Relaxed structures: amorphous C60Si21N14H5 at 3.025 g/cm³

A learned potential made each cell by melting and quenching, and DFT then relaxed it at 0 K.

A cell of the glass, at a fixed density (C63H5N15Si22), relaxed in r2SCAN+rVV10:
105
Lattice="9.5561 0 0 0 9.5561 0 0 0 9.5561" pbc="T T T"
C 9.417 0.151 0.149
C 1.356 0.508 0.113
Si 6.165 9.224 0.189
C 1.114 6.713 0.332
Si 2.914 3.512 0.4
H 1.854 9.116 0.355
C 8.583 1.342 0.488
C 8.134 3.934 0.547
H 3.095 7.185 0.572
C 7.053 1.246 0.697
C 6.783 7.586 0.811
C 9.441 6.755 0.954
C 4.561 9.427 0.989
C 1.346 2.974 1.099
C 2.177 7.011 1.112
C 1.723 1.423 1.308
Si 5.238 6.691 1.33
Si 3.653 1.421 1.518
C 9.089 0.549 1.681
N 4.04 3.164 1.683
C 4.257 8.277 1.651
C 8.16 3.957 1.868
C 0.764 0.915 2.277
C 6.834 1.201 2.256
C 1.091 3.833 2.323
C 9.31 7.16 2.303
Si 7.677 7.956 2.339
C 2.092 7.485 2.427
H 5.876 0.711 2.466
C 7.952 0.21 2.637
C 9.331 4.122 2.678
N 4.996 5.602 2.721
C 3.273 8.233 2.701
C 7.133 3.678 2.827
Si 3.941 4.215 3.018
C 6.844 2.403 3.134
C 0.845 7.483 3.136
C 2.059 4.414 3.173
C 3.646 1.031 3.314
C 0.997 0.798 3.571
N 6.71 7.488 3.65
C 3.428 9.178 3.686
H 4.459 1.501 3.887
C 8.899 4.614 3.907
Si 6.211 5.923 3.896
H 3.182 6.742 3.917
C 2.304 1.099 3.985
C 7.419 4.522 4.036
C 8.191 0.175 4.156
C 1.574 4.947 4.375
C 0.141 0.001 4.541
C 7.007 2.299 4.575
N 4.379 3.578 4.608
C 0.704 8.059 4.582
C 0.249 4.988 4.852
C 7.77 1.311 5.025
C 3.028 6.763 4.993
Si 6.91 8.52 4.954
C 2.828 9.16 4.953
C 7.021 3.612 5.27
C 2.527 5.448 5.323
C 2.587 0.978 5.423
C 2.115 7.966 5.388
N 5.648 5.916 5.5
Si 3.779 2.335 5.626
N 5.301 8.664 5.647
Si 5.428 4.29 5.8
C 0.221 0.757 5.858
Si 4.571 7.118 5.905
C 9.425 5.621 6.133
Si 9.385 7.442 6.131
C 1.378 1.285 6.21
C 8.49 1.346 6.347
N 7.836 8.127 6.282
C 7.946 3.768 6.416
C 2.404 4.605 6.431
C 2.509 3.269 6.507
N 4.993 1.745 6.699
C 8.708 2.766 6.876
C 8.286 5.159 6.863
Si 4.899 0.044 7.021
C 1.574 2.37 7.21
N 3.855 6.911 7.425
Si 2.321 7.903 7.403
Si 7.82 9.402 7.426
N 5.07 4.222 7.539
Si 1.082 5.015 7.731
N 3.31 9.353 7.686
C 0.339 3.093 7.753
C 0.504 8.013 7.81
C 7.716 5.837 7.948
N 6.216 9.398 8.058
Si 5.043 2.509 8.229
Si 2.425 1.108 8.321
Si 3.915 5.496 8.308
C 1.146 6.715 8.412
Si 6.319 4.985 8.617
C 8.98 8.703 8.653
N 2.571 4.759 8.936
N 3.59 2.131 9.087
Si 8.158 7.085 9.243
C 6.391 2.332 9.439
Si 9.464 2.893 9.532
C 6.928 3.553 9.451
N 5.066 5.694 9.529

A cell of the glass, at a fixed density (C63H6N14Si22), relaxed in r2SCAN+rVV10:
105
Lattice="9.53 0 0 0 9.53 0 0 0 9.53" pbc="T T T"
Si 7.014 3.734 0.116
C 5.276 7.512 0.236
N 1.253 4.83 0.348
C 8.184 0.959 0.524
N 5.492 3.098 0.648
Si 1.336 3.238 0.736
Si 3.4 7.598 0.686
C 5.957 1.831 0.793
N 2.932 2.748 0.803
Si 9.282 5.469 0.786
Si 3.035 1.062 1.047
Si 4.076 3.967 0.972
N 8.161 4.224 1.24
C 6.357 7.561 1.209
N 1.379 0.57 1.317
Si 7.541 9.039 1.461
C 5.49 0.899 1.772
Si 0.002 8.096 1.845
N 9.254 6.42 2.178
C 6.281 6.687 2.246
N 0.708 2.981 2.321
C 4.191 1.147 2.404
C 3.6 7.133 2.407
C 4.539 4.816 2.561
Si 8.641 3.465 2.735
C 4.874 6.282 2.662
C 6.424 0.322 2.779
Si 1.063 1.373 2.847
H 5.474 4.284 2.778
Si 7.89 6.298 3.198
C 2.529 6.864 3.241
C 6.714 1.684 3.493
C 8.092 1.878 3.489
C 4.275 2.158 3.535
C 3.777 0.604 3.725
C 3.629 4.561 3.726
H 4.975 6.482 3.727
C 9.286 8.793 3.694
C 9.134 0.824 3.837
N 8.075 4.671 3.837
C 5.646 2.519 3.906
C 3.251 3.142 3.91
C 2.475 5.559 3.879
C 5.915 9.003 3.891
C 2.309 0.665 4.03
Si 1.577 8.271 4.245
C 8.21 7.836 4.293
C 4.607 9.171 4.379
C 6.802 8.21 4.62
C 2.326 2.926 4.908
C 1.59 5.308 4.893
C 5.677 3.603 5.043
C 4.538 4.722 4.982
H 5.008 5.694 4.985
C 2.092 1.579 5.27
Si 7.559 4.008 5.322
C 4.092 8.353 5.403
C 1.031 6.539 5.551
H 6.267 1.139 5.68
Si 9.432 1.14 5.704
C 2.088 4.162 5.748
C 2.707 8.138 5.681
C 6.306 7.529 5.757
Si 8.978 7.441 5.941
C 4.976 7.516 6.075
C 5.217 2.908 6.249
C 3.567 4.628 6.16
C 2.316 6.899 6.156
C 8.412 2.561 6.268
C 5.793 1.654 6.52
N 8.241 5.076 6.489
C 1.678 1.368 6.632
C 3.221 5.964 6.835
C 9.218 9.139 6.804
C 4.123 3.446 6.894
C 7.207 7.378 6.913
C 1.479 3.991 7.132
Si 9.227 3.865 7.236
C 4.406 6.788 7.218
C 7.931 0.023 7.371
C 5.14 0.85 7.469
C 1.895 0.179 7.56
Si 7.37 1.719 7.566
C 3.363 2.529 7.639
C 1.83 2.597 7.619
C 6.954 8.675 7.561
Si 7.725 5.984 7.83
H 3.896 7.589 7.768
C 3.901 1.302 7.859
C 0.645 9.117 7.984
C 5.681 9.213 8.03
C 3.009 0.284 8.295
Si 2.316 5.369 8.502
H 8.66 3.896 8.599
N 6.576 5.05 8.668
Si 5.163 6.01 8.683
N 0.903 2.336 8.792
N 8.964 6.452 8.905
N 2.2 7.021 9.135
C 5.01 8.79 9.122
N 3.879 5.016 9.214
Si 0.648 7.685 9.15
Si 0.321 0.833 9.414
C 7.184 1.838 9.471
C 3.648 9.261 9.476

A cell of the glass, at a fixed density (C63H5N15Si22), relaxed in r2SCAN+rVV10:
105
Lattice="9.5561 0 0 0 9.5561 0 0 0 9.5561" pbc="T T T"
C 8.197 2.863 0.115
C 2.021 5.6 0.116
C 8.715 4.12 0.198
Si 5.763 4.563 0.184
Si 8.112 7.633 0.229
C 9.285 0.774 0.598
C 0.851 6.338 0.573
N 5.231 6.384 0.552
Si 1.477 8.134 0.678
C 2.256 1.229 0.929
Si 3.537 5.888 0.865
C 8.115 1.746 1.145
C 3.227 3.275 1.06
C 9.25 8.893 1.081
C 6.762 1.108 1.173
C 0.863 1.425 1.329
C 4.154 4.298 1.303
C 4.171 9.258 1.253
C 2.668 9.405 1.264
C 8.966 4.524 1.539
C 3.213 2.117 1.679
N 7.347 7.376 1.713
C 0.256 5.61 1.753
N 3.231 7.109 2.008
Si 5.824 6.929 2.141
C 4.369 8.015 2.201
C 6.207 0.618 2.294
H 6.03 2.648 2.287
H 2.418 9.402 2.327
H 5.928 4.635 2.353
C 4.74 0.475 2.461
C 0.509 2.006 2.47
C 8.568 2.196 2.533
C 4.89 4.281 2.603
C 8.603 3.697 2.657
Si 8.207 8.521 2.668
C 4.095 1.831 2.787
C 5.218 2.86 2.976
C 0.688 5.888 3.021
Si 2.153 6.857 3.278
C 7.059 0.297 3.404
C 4.434 8.861 3.448
C 1.325 2.233 3.608
C 8.042 1.378 3.77
N 5.977 6.394 3.795
C 8.9 4.142 3.929
N 1.619 8.342 3.943
C 0.122 5.26 4.127
Si 4.645 5.289 4.136
H 8.942 0.878 4.167
N 8.539 7.785 4.201
Si 2.975 1.687 4.424
N 3.134 6.04 4.389
Si 3.037 9.08 4.633
Si 5.736 9.368 4.648
C 0.777 2.547 4.802
Si 5.748 2.752 4.751
C 7.665 2.267 4.938
Si 7.104 7.039 4.897
Si 0.334 8.436 5.028
C 8.934 3.169 5.084
C 4.82 1.263 5.407
N 5.038 4.211 5.405
Si 9.358 5.701 5.84
N 6.402 8.289 5.813
C 1.77 2.21 5.868
Si 2.56 6.512 5.907
N 7.692 6.009 6.093
N 3.264 8.075 6.061
N 0.787 7.097 6.161
C 0.261 0.19 6.333
C 7.401 1.845 6.315
H 2.089 3.049 6.461
C 8.981 3.531 6.573
C 1.134 1.211 6.742
C 4.995 1.232 6.92
C 2.69 5.088 6.937
Si 4.375 4.24 7.011
C 6.462 1.054 7.12
C 8.091 2.708 7.175
Si 7.219 8.899 7.187
C 0.1 4.661 7.287
C 4.281 2.468 7.548
C 1.559 4.646 7.644
C 9.053 9.269 7.568
Si 7.149 5.687 7.675
Si 3.397 8.361 7.704
Si 0.5 7.682 7.8
N 5.642 4.965 7.951
C 4.168 0.387 8.08
C 1.081 1.356 8.168
C 3.493 1.663 8.287
N 6.932 7.537 8.372
C 6.739 1.41 8.472
C 7.724 2.384 8.49
N 1.929 8.138 8.524
C 8.78 5.11 8.551
C 9.539 0.696 8.663
Si 5.238 7.636 8.895
C 2.234 1.858 9.027
C 1.877 4.354 8.997
C 9.316 6.47 9.05
C 4.966 9.475 9.428
C 6.102 0.855 9.539
C 2.335 3.244 9.511

A cell of the glass, at a fixed density (C63H5N15Si22), relaxed in r2SCAN+rVV10:
105
Lattice="9.5561 0 0 0 9.5561 0 0 0 9.5561" pbc="T T T"
C 4.496 8.612 0.155
C 2.921 8.678 0.153
N 8.85 5.39 0.3
C 8.296 2.214 0.444
C 5.944 2.409 0.513
Si 4.645 5.206 0.539
C 1.063 2.504 0.568
C 3.505 2.485 0.567
C 7.022 7.882 0.772
C 0.654 9.414 0.77
Si 7.353 5.995 0.882
C 2.087 9.472 0.863
C 5.451 8.089 0.978
N 1.801 6.246 1.127
C 8.337 1.371 1.586
H 0.991 2.416 1.637
Si 0.248 5.812 1.614
C 9.387 0.464 1.833
C 5.989 1.832 1.793
H 7.396 8.142 1.758
C 2.636 0.675 1.941
C 3.485 1.879 1.867
H 8.901 6.841 2.133
C 4.424 6.098 2.152
C 5.012 7.426 2.214
C 7.146 1.197 2.298
N 7.06 5.166 2.343
C 4.813 1.63 2.488
Si 5.404 4.387 2.488
Si 2.57 5.566 2.58
N 0.913 4.794 2.76
C 9.284 9.136 2.885
C 2.613 0.118 3.138
C 6.95 0.081 3.14
N 3.508 4.176 3.341
C 0.709 8.243 3.394
Si 2.884 2.6 3.537
C 5.158 7.969 3.454
C 2.07 8.442 3.459
C 8.043 8.812 3.453
C 4.732 0.799 3.604
C 5.663 9.32 3.572
Si 7.397 5.032 3.977
C 3.358 0.877 4.15
Si 0.503 3.987 4.136
N 1.354 2.54 4.231
C 0.12 7.303 4.247
N 5.824 4.375 4.294
C 8.307 7.693 4.34
N 8.405 3.685 4.354
Si 4.342 5.408 4.379
Si 2.755 7.08 4.428
C 4.636 7.264 4.609
C 7.499 6.598 4.992
N 6.488 1.942 5.34
H 4.13 2.753 5.278
N 1.097 4.862 5.421
C 2.89 0.602 5.537
N 9.162 1.055 5.517
Si 8.093 2.424 5.482
Si 5.459 3.279 5.581
Si 1.253 1.672 5.709
Si 6.051 7.433 5.76
Si 0.606 6.449 5.887
Si 8.544 9.032 5.852
C 3.824 5.172 6.05
Si 2.043 8.494 5.975
N 6.827 8.943 5.973
C 8.355 6.181 6.142
C 4.043 0.595 6.447
Si 5.868 0.74 6.384
C 3.044 4.17 6.589
C 1.6 4.349 6.641
C 0.403 8.414 6.883
C 1.145 2.917 7.206
C 7.954 5.518 7.221
C 8.204 2.901 7.259
Si 3.993 6.484 7.297
N 5.636 6.827 7.272
C 5.829 3.563 7.391
C 3.075 8.117 7.408
C 3.425 3.206 7.507
C 3.988 9.269 7.481
C 1.233 5.533 7.606
Si 6.306 5.356 7.775
H 8.204 0.65 8.036
C 7.066 2.985 7.988
C 9.443 3.022 7.997
C 2.281 2.733 8.098
C 4.665 3.117 8.119
C 6.114 0.34 8.183
Si 9.241 4.941 8.289
C 0.746 8.414 8.259
C 4.951 9.292 8.528
C 7.454 0.052 8.553
C 2.169 8.075 8.59
N 3.685 5.727 8.83
Si 2.103 6.238 9.042
C 9.488 2.535 9.377
C 7.109 2.624 9.382
C 4.708 2.675 9.428
N 6.183 5.331 9.445
C 7.934 8.673 9.384
C 9.468 8.687 9.396
C 2.281 2.577 9.464

A cell of the glass, at a fixed density (C63H6N14Si22), relaxed in r2SCAN+rVV10:
105
Lattice="9.53 0 0 0 9.53 0 0 0 9.53" pbc="T T T"
C 7.103 8.42 0.119
C 1.85 0.674 0.235
C 9.528 3.65 0.325
C 8.7 4.782 0.396
C 7.233 7.014 0.511
C 3.154 0.921 0.598
C 3.368 2.356 0.579
C 4.345 9.518 0.641
C 5.584 0.927 0.69
Si 0.851 8.733 0.712
C 1.301 3.796 0.809
Si 5.655 5.739 0.984
C 6.822 0.018 1.09
C 8.059 0.887 1.114
Si 3.166 7.031 1.244
C 4.329 2.993 1.289
C 8.977 5.705 1.463
C 4.434 8.295 1.525
C 4.271 4.393 1.612
C 1.699 4.827 1.641
C 8.176 6.841 1.654
C 5.419 2.086 1.776
C 3.067 5.242 1.766
N 1.76 7.809 1.823
C 9.196 0.097 1.871
C 7.859 2.091 1.956
C 6.712 2.835 2.123
C 0.599 5.524 2.244
C 5.457 7.943 2.328
C 6.563 8.982 2.506
C 0.307 1.179 2.685
C 8.966 2.297 2.732
C 5.672 6.545 2.847
Si 8.258 8.258 2.876
C 5.173 1.423 3.123
C 6.728 3.857 3.11
Si 5.121 4.779 3.201
C 1.438 1.233 3.445
C 5.979 0.417 3.508
C 9.108 3.406 3.592
C 0.622 6.04 3.594
Si 1.612 7.7 3.589
C 1.869 2.589 3.823
C 0.909 3.633 3.941
C 7.884 4.125 3.897
C 2.137 0.07 3.953
H 9.13 6.2 3.957
C 4.092 1.703 4.142
C 3.186 2.862 4.074
C 3.446 0.334 4.373
C 1.367 4.961 4.405
C 2.788 5.322 4.404
H 8.154 0.182 4.463
C 3.757 4.207 4.454
Si 5.845 6.851 4.626
C 2.981 6.777 4.738
C 8.208 8.656 4.793
C 4.194 7.527 4.898
C 4.343 8.903 4.871
C 5.761 9.439 4.922
H 4.626 1.894 5.087
H 8.177 1.943 5.268
C 6.775 8.326 5.275
Si 7.68 4.918 5.545
N 6.026 5.408 5.528
C 1.847 7.34 5.52
Si 1.493 9.083 5.84
C 9.129 8.743 6.012
Si 4.763 4.334 6.053
Si 6.11 1.297 6.266
C 7.937 1.547 6.266
Si 0.989 4.773 6.291
N 0.761 1.13 6.405
N 5.754 3.02 6.536
N 8.927 4.194 6.473
C 1.189 6.555 6.597
C 8.953 0.561 6.736
N 3.139 2.491 6.95
Si 6.76 7.79 7.066
N 7.823 6.359 7.157
H 4.054 2.2 7.27
Si 9.225 7.456 7.295
N 2.798 9.303 7.272
Si 2.061 1.284 7.442
N 3.849 5.007 7.383
Si 8.452 2.893 7.453
N 5.215 7.503 7.682
N 5.399 0.709 7.82
Si 2.568 3.904 7.759
C 8.409 0.376 8.211
Si 6.343 3.206 8.214
Si 4.162 8.803 8.247
Si 1.736 6.687 8.323
C 7.569 8.785 8.363
Si 4.602 6.113 8.478
N 6.053 4.838 8.743
C 5.705 1.531 8.848
H 1.58 5.288 8.807
Si 7.59 5.648 8.799
N 0.463 7.707 8.861
C 1.352 1.88 9.032
C 9.455 2.416 8.987
N 3.198 7.173 8.999
C 8.545 1.255 9.253
C 2.222 3.038 9.492
